Relaxed point defects in Hf10CoSb5 (I422)

Each is one defect in a periodic cell, named by the atoms that it adds and removes. Nearby atoms may have rearranged, and its site needn't be the most stable one. Unless it was free, the lattice is the bulk crystal's, which may come from another functional.

One Hf vacancy (Co3Hf29Sb15, net moment 5 μB), relaxed in r2SCAN:
47
Lattice="0 10.9592 0 5.4796 -5.4796 8.3111 21.9184 0 16.6222" pbc="T T T"
Co 0 0 0
Hf 4.641 3.096 4.123
Hf 3.105 6.313 4.084
Sb 3.692 -1.79 4.208
Sb 5.48 5.48 5.504
Hf 5.48 0 5.709
Hf 8.644 0.855 6.855
Hf 4.653 -3.149 6.953
Hf 6.306 3.149 6.953
Hf 7.823 6.325 6.965
Sb 7.243 -1.734 7.103
Sb 10.959 0 8.311
Hf 10.959 5.48 8.311
Sb 7.243 1.734 9.519
Sb 12.752 3.714 9.713
Hf 7.823 4.634 9.657
Sb 9.166 7.245 9.713
Hf 8.644 -0.855 9.767
Hf 10.128 2.37 9.75
Hf 11.791 8.589 9.75
Co 10.959 0 11.07
Hf 10.959 5.48 11.143
Hf 13.334 -0.833 12.395
Sb 14.652 1.79 12.414
Hf 11.798 2.383 12.434
Sb 12.746 -3.69 12.519
Hf 14.064 4.646 12.538
Hf 15.6 7.863 12.499
Hf 16.439 0 13.791
Co 16.439 5.48 13.864
Sb 14.646 -1.766 15.221
Sb 18.232 1.766 15.221
Hf 15.607 3.109 15.183
Hf 18.754 4.624 15.166
Hf 17.27 7.85 15.183
Hf 19.575 10.114 15.276
Sb 20.155 7.213 15.414
Sb 20.155 3.746 17.83
Hf 21.092 -2.331 17.98
Hf 19.575 0.845 17.969
Hf 22.745 2.331 17.98
Hf 18.754 -4.624 18.078
Hf 21.918 5.48 19.224
Sb 21.918 0 19.429
Sb 23.706 3.69 20.725
Hf 22.757 -2.383 20.81
Hf 24.293 0.833 20.849

One Co vacancy (Co2Hf30Sb15, net moment 2.7 μB), relaxed in r2SCAN:
47
Lattice="0 10.9592 0 5.4796 -5.4796 8.3111 21.9184 0 16.6222" pbc="T T T"
Hf 0 5.48 0
Sb 1.801 7.279 1.392
Hf 4.661 3.131 4.109
Hf 3.131 6.298 4.109
Sb 3.679 -1.8 4.156
Hf 5.48 0 5.546
Sb 5.48 5.48 5.628
Sb 7.281 -1.799 6.919
Hf 8.594 0.828 6.874
Hf 4.648 -3.082 6.993
Hf 6.311 3.082 6.993
Hf 7.877 6.311 6.993
Sb 10.959 0 8.311
Hf 10.959 5.48 8.311
Hf 7.877 4.648 9.629
Hf 8.594 -0.828 9.748
Hf 10.131 2.365 9.748
Sb 12.758 3.678 9.703
Sb 9.16 7.281 9.703
Hf 11.787 8.594 9.748
Co 10.959 0 11.127
Hf 10.959 5.48 11.076
Hf 13.308 -0.819 12.42
Hf 11.778 2.348 12.42
Sb 12.759 -3.679 12.467
Sb 14.639 1.8 12.467
Hf 14.09 4.661 12.514
Hf 15.62 7.828 12.514
Co 16.439 5.48 13.806
Hf 16.439 0 13.857
Sb 14.64 -1.801 15.23
Sb 18.238 1.801 15.23
Hf 15.611 3.114 15.185
Hf 18.804 4.651 15.185
Hf 17.267 7.845 15.185
Hf 19.521 10.128 15.304
Hf 21.087 -2.397 17.94
Hf 19.521 0.832 17.94
Hf 22.75 2.397 17.94
Sb 20.117 3.681 18.014
Hf 18.804 -4.651 18.059
Sb 21.918 0 19.305
Hf 21.918 5.48 19.387
Hf 22.737 -2.348 20.825
Hf 24.267 0.819 20.825
Sb 23.719 3.679 20.778
Sb 25.597 1.799 23.541

One Sb vacancy (Co3Hf30Sb14, net moment 5.3 μB), relaxed in r2SCAN:
47
Lattice="0 10.9592 0 5.4796 -5.4796 8.3111 21.9184 0 16.6222" pbc="T T T"
Sb 1.785 7.295 1.403
Sb 3.664 -1.785 4.137
Hf 4.64 3.106 4.089
Hf 3.106 6.319 4.089
Hf 5.48 0 5.539
Sb 5.48 5.48 5.54
Sb 7.288 -1.808 6.926
Hf 8.571 0.819 6.894
Hf 4.66 -3.092 6.958
Hf 6.299 3.092 6.958
Hf 7.867 6.299 6.958
Sb 10.959 0 8.312
Co 5.48 5.48 8.309
Hf 10.959 5.48 8.313
Sb 12.775 3.694 9.715
Hf 7.66 4.714 9.68
Sb 9.144 7.265 9.715
Hf 8.586 -0.84 9.763
Hf 10.119 2.374 9.763
Hf 11.799 8.586 9.763
Co 10.959 0 11.081
Hf 10.959 5.48 11.081
Hf 13.333 -0.84 12.4
Sb 14.653 1.815 12.448
Hf 11.799 2.374 12.4
Sb 12.775 7.265 12.448
Hf 14.259 4.714 12.483
Hf 15.674 7.66 12.483
Hf 16.439 0 13.85
Co 16.439 5.48 13.854
Sb 14.631 -1.808 15.237
Sb 18.247 1.808 15.237
Hf 15.619 3.092 15.205
Hf 18.827 4.66 15.205
Hf 17.258 7.867 15.205
Hf 19.531 10.14 15.269
Hf 21.918 5.48 16.624
Hf 21.153 -2.18 17.991
Hf 19.738 0.765 17.991
Hf 22.684 2.18 17.991
Sb 20.133 3.664 18.026
Hf 18.812 -4.64 18.074
Hf 21.918 5.48 19.393
Hf 22.684 -2.18 20.794
Hf 24.099 0.765 20.794
Sb 23.704 3.664 20.759
Sb 25.59 1.808 23.548
